Relaxed surfaces of Pt5Co8Ni3 (P4/mmm)

Miller indices refer to the conventional cell with roughly a = 3.7 Å, c = 14.7 Å. A slab's termination, or an adsorbate's site, needn't be the most stable one. Unless it was free, the lattice is the bulk crystal's, which may come from another functional.

A (114) slab (40 Co, 15 Ni and 25 Pt atoms, net moment 101.2 μB), relaxed in r2SCAN:
80
Lattice="5.1673 0 0 0 18.1084 0 0 0 22.7836" pbc="T T F"
Pt 0 12.254 7.009
Pt 2.584 12.29 7.038
Pt 2.584 3.14 7.214
Pt 0 7.615 7.158
Ni 2.584 7.653 7.222
Co 1.335 9.852 7.161
Co 3.832 9.852 7.161
Co 1.249 14.51 7.23
Co 3.918 14.51 7.23
Pt 0 16.774 7.183
Ni 2.584 16.786 7.244
Co 1.363 0.86 7.301
Co 3.805 0.86 7.301
Ni 0 3.156 7.269
Co 1.217 5.335 7.299
Co 3.95 5.335 7.299
Co 1.293 8.385 9.233
Co 3.874 8.385 9.233
Pt 0 10.716 9.208
Pt 2.584 10.737 9.232
Co 1.279 13.012 9.22
Co 3.889 13.012 9.22
Pt 0 1.647 9.31
Ni 2.584 1.675 9.312
Co 1.287 3.89 9.307
Co 3.881 3.89 9.307
Pt 2.584 6.142 9.297
Ni 0 6.168 9.305
Ni 0 15.282 9.265
Pt 2.584 15.253 9.281
Co 1.297 17.501 9.282
Co 3.871 17.501 9.282
Ni 0 0.207 11.392
Pt 2.584 0.207 11.392
Co 1.292 2.457 11.407
Co 3.875 2.457 11.407
Pt 0 4.706 11.425
Ni 2.584 4.705 11.404
Co 1.291 6.944 11.394
Co 3.876 6.944 11.394
Pt 0 9.261 11.392
Pt 2.584 9.261 11.392
Co 1.291 11.579 11.39
Co 3.876 11.579 11.39
Pt 0 13.817 11.359
Ni 2.584 13.818 11.38
Co 1.292 16.066 11.377
Co 3.875 16.066 11.377
Co 1.297 1.021 13.501
Co 3.871 1.021 13.501
Ni 0 3.24 13.518
Pt 2.584 3.27 13.503
Ni 0 12.355 13.478
Pt 2.584 12.381 13.486
Co 1.287 14.632 13.476
Co 3.881 14.632 13.476
Ni 2.584 16.848 13.472
Pt 0 16.876 13.474
Co 1.279 5.51 13.564
Co 3.889 5.51 13.564
Pt 0 7.806 13.575
Pt 2.584 7.785 13.552
Co 1.293 10.137 13.55
Co 3.874 10.137 13.55
Ni 2.584 1.736 15.54
Co 1.217 13.187 15.484
Co 3.95 13.187 15.484
Ni 0 15.367 15.515
Co 1.363 17.662 15.482
Co 3.805 17.662 15.482
Pt 0 1.748 15.6
Co 1.249 4.013 15.553
Co 3.918 4.013 15.553
Co 1.335 8.67 15.623
Co 3.832 8.67 15.623
Pt 0 10.908 15.626
Ni 2.584 10.869 15.562
Pt 2.584 15.382 15.569
Pt 2.584 6.232 15.746
Pt 0 6.269 15.775

A (113) slab (40 Co, 15 Ni and 25 Pt atoms, net moment 101.2 μB), relaxed in r2SCAN with the first 30 atoms held:
80
Lattice="5.1673 0 0 2.5837 16.7686 0 0 0 25.3778" pbc="T T F"
Pt 2.584 13.186 10.547
Pt 5.167 13.186 10.547
Co 3.876 10.88 10.802
Co 6.459 10.88 10.802
Ni 2.584 8.653 11.098
Pt 5.167 8.651 11.096
Co 1.292 6.428 11.394
Co 3.876 6.428 11.394
Pt 2.584 4.204 11.692
Ni 5.167 4.204 11.692
Co 1.292 1.981 11.99
Co 3.876 1.981 11.99
Pt 2.584 16.527 12.288
Ni 5.167 16.524 12.287
Co 3.876 14.297 12.583
Co 6.459 14.297 12.583
Pt 2.584 11.992 12.838
Pt 5.167 11.992 12.838
Co 3.876 9.686 13.093
Co 6.459 9.686 13.093
Pt 2.584 7.457 13.387
Ni 5.167 7.459 13.389
Co 1.292 5.234 13.686
Co 3.876 5.234 13.686
Ni 2.584 3.01 13.983
Pt 5.167 3.01 13.983
Co 1.292 0.786 14.281
Co 3.876 0.786 14.281
Ni 2.584 15.33 14.578
Pt 5.167 15.332 14.579
Pt 2.574 6.511 7.228
Ni 5.158 6.491 7.246
Co 1.346 4.302 7.57
Co 3.798 4.304 7.573
Pt 5.142 2.116 7.734
Ni 2.561 2.142 7.798
Co 3.831 16.672 8.087
Co 6.459 16.668 8.054
Pt 2.567 14.422 8.154
Pt 5.152 14.452 8.171
Co 3.891 12.079 8.575
Co 6.418 12.069 8.586
Pt 2.594 9.848 8.818
Ni 5.175 9.899 8.867
Co 1.292 7.611 9.134
Co 3.873 7.604 9.135
Ni 2.578 5.385 9.452
Pt 5.164 5.369 9.454
Co 1.283 3.112 9.729
Co 3.872 3.114 9.728
Pt 2.591 0.905 10.029
Ni 5.165 0.926 10.011
Co 3.861 15.447 10.252
Co 6.472 15.448 10.258
Co 3.882 13.121 14.878
Co 6.466 13.119 14.884
Pt 5.175 10.784 15.148
Pt 2.593 10.804 15.167
Co 1.315 8.533 15.426
Co 3.865 8.538 15.429
Pt 5.179 6.309 15.638
Ni 2.588 6.294 15.652
Co 1.306 4.09 15.937
Co 3.874 4.085 15.946
Pt 2.578 1.773 16.322
Ni 5.159 1.791 16.285
Co 6.55 16.377 16.448
Co 3.817 16.378 16.465
Ni 5.192 14.073 16.807
Pt 2.613 14.123 16.862
Co 3.911 11.902 17.121
Co 6.42 11.918 17.106
Pt 5.158 9.539 17.523
Pt 2.574 9.567 17.546
Co 1.293 7.331 17.616
Co 3.84 7.329 17.582
Pt 2.561 5.136 17.934
Ni 5.149 5.119 17.877
Co 1.177 3.015 18.02
Co 3.937 3.012 18.038

A (112) slab (40 Co, 15 Ni and 25 Pt atoms, net moment 101.7 μB), relaxed in r2SCAN:
80
Lattice="5.1673 0 0 0 15.742 0 0 0 26.4553" pbc="T T F"
Pt 2.584 10.384 7.237
Ni 0 10.377 7.282
Co 1.237 0.444 7.913
Co 3.931 0.444 7.913
Co 1.365 8.28 7.937
Co 3.802 8.28 7.937
Pt 0 13.989 8.197
Pt 2.584 14.047 8.197
Pt 0 6.165 8.423
Ni 2.584 6.182 8.475
Co 1.292 11.763 8.934
Co 3.875 11.763 8.934
Co 1.212 4.008 9.122
Co 3.955 4.008 9.122
Ni 0 1.862 9.508
Pt 2.584 1.891 9.486
Ni 2.584 9.644 9.64
Pt 0 9.611 9.651
Co 1.29 15.385 10.118
Co 3.877 15.385 10.118
Co 1.296 7.443 10.253
Co 3.871 7.443 10.253
Pt 0 13.177 10.745
Pt 2.584 13.168 10.731
Ni 0 5.336 10.841
Pt 2.584 5.303 10.85
Co 1.294 3.132 11.414
Co 3.874 3.132 11.414
Co 1.291 10.947 11.404
Co 3.877 10.947 11.404
Ni 2.584 0.983 11.94
Pt 0 0.969 11.956
Ni 0 8.797 12.066
Pt 2.584 8.8 12.063
Co 1.296 14.573 12.594
Co 3.872 14.573 12.594
Co 1.297 6.65 12.675
Co 3.871 6.65 12.675
Pt 0 4.479 13.228
Ni 2.584 4.479 13.228
Pt 0 12.35 13.228
Pt 2.584 12.35 13.228
Co 1.297 2.307 13.78
Co 3.871 2.307 13.78
Co 1.296 10.126 13.862
Co 3.872 10.126 13.862
Ni 0 0.161 14.389
Pt 2.584 0.157 14.393
Pt 0 7.988 14.499
Ni 2.584 7.974 14.515
Co 1.294 5.826 15.041
Co 3.874 5.826 15.041
Co 1.291 13.752 15.052
Co 3.877 13.752 15.052
Ni 0 3.621 15.614
Pt 2.584 3.654 15.605
Pt 0 11.522 15.71
Pt 2.584 11.531 15.725
Co 1.296 1.514 16.202
Co 3.871 1.514 16.202
Co 1.29 9.314 16.337
Co 3.877 9.314 16.337
Pt 0 15.088 16.805
Ni 2.584 15.056 16.815
Ni 0 7.095 16.947
Pt 2.584 7.066 16.97
Co 1.212 4.949 17.333
Co 3.955 4.949 17.333
Co 1.292 12.936 17.522
Co 3.875 12.936 17.522
Pt 0 2.792 18.032
Ni 2.584 2.775 17.98
Pt 0 10.71 18.258
Pt 2.584 10.653 18.258
Co 1.365 0.677 18.518
Co 3.802 0.677 18.518
Co 1.237 8.513 18.542
Co 3.931 8.513 18.542
Ni 0 14.322 19.173
Pt 2.584 14.315 19.219

A (111) slab (40 Co, 15 Ni and 25 Pt atoms, net moment 101.9 μB), relaxed in r2SCAN with the first 28 atoms held:
80
Lattice="5.1673 0 0 2.5837 15.0925 0 0 0 26.6179" pbc="T T F"
Co 3.876 8.469 11.242
Co 6.459 8.469 11.242
Pt 2.584 2.827 11.573
Ni 5.167 2.825 11.573
Co 3.876 12.089 11.871
Co 6.459 12.089 11.871
Pt 2.584 6.441 12.201
Ni 5.167 6.441 12.201
Co 1.292 0.792 12.531
Co 3.876 0.792 12.531
Pt 2.584 10.054 12.829
Ni 5.167 10.056 12.829
Co 1.292 4.412 13.16
Co 3.876 4.412 13.16
Pt 2.584 13.766 13.474
Pt 5.167 13.766 13.474
Co 3.876 8.027 13.788
Co 6.459 8.027 13.788
Ni 2.584 2.382 14.118
Pt 5.167 2.385 14.119
Co 3.876 11.647 14.417
Co 6.459 11.647 14.417
Ni 2.584 5.998 14.747
Pt 5.167 5.998 14.747
Co 1.292 0.35 15.076
Co 3.876 0.35 15.076
Ni 2.584 9.614 15.375
Pt 5.167 9.612 15.374
Pt 2.593 7.317 7.241
Ni 5.177 7.308 7.277
Co 1.338 1.644 7.629
Co 3.807 1.643 7.645
Pt 2.586 10.885 7.836
Ni 5.17 10.897 7.859
Co 1.379 5.313 8.233
Co 3.822 5.314 8.224
Pt 5.16 14.61 8.254
Pt 2.577 14.678 8.256
Co 3.893 8.905 8.753
Co 6.447 8.903 8.752
Ni 2.587 3.278 9.002
Pt 5.171 3.293 8.982
Co 3.867 12.52 9.305
Co 6.464 12.52 9.302
Ni 2.587 6.887 9.703
Pt 5.17 6.859 9.723
Co 1.308 1.193 9.963
Co 3.879 1.193 9.974
Ni 2.586 10.514 10.304
Pt 5.17 10.509 10.332
Co 1.284 4.826 10.664
Co 3.884 4.825 10.663
Pt 2.587 14.192 10.89
Pt 5.17 14.197 10.898
Co 1.297 3.982 15.666
Co 3.87 3.982 15.667
Pt 5.167 13.334 16.045
Pt 2.584 13.342 16.056
Co 1.301 7.591 16.282
Co 3.842 7.594 16.268
Pt 2.58 1.936 16.613
Ni 5.163 1.906 16.627
Co 3.886 11.26 16.983
Co 6.461 11.258 16.972
Pt 2.579 5.527 17.341
Ni 5.164 5.526 17.306
Co 3.868 15.007 17.629
Co 6.451 15.005 17.629
Ni 5.161 9.2 17.921
Pt 2.577 9.173 17.956
Co 1.206 3.501 18.086
Co 3.928 3.503 18.095
Co 3.995 7.196 18.604
Co 6.372 7.193 18.63
Pt 2.565 12.868 18.696
Pt 5.148 12.932 18.692
Ni 2.57 1.515 19.069
Pt 5.155 1.529 19.106
Co 3.906 10.806 19.318
Co 6.378 10.81 19.305
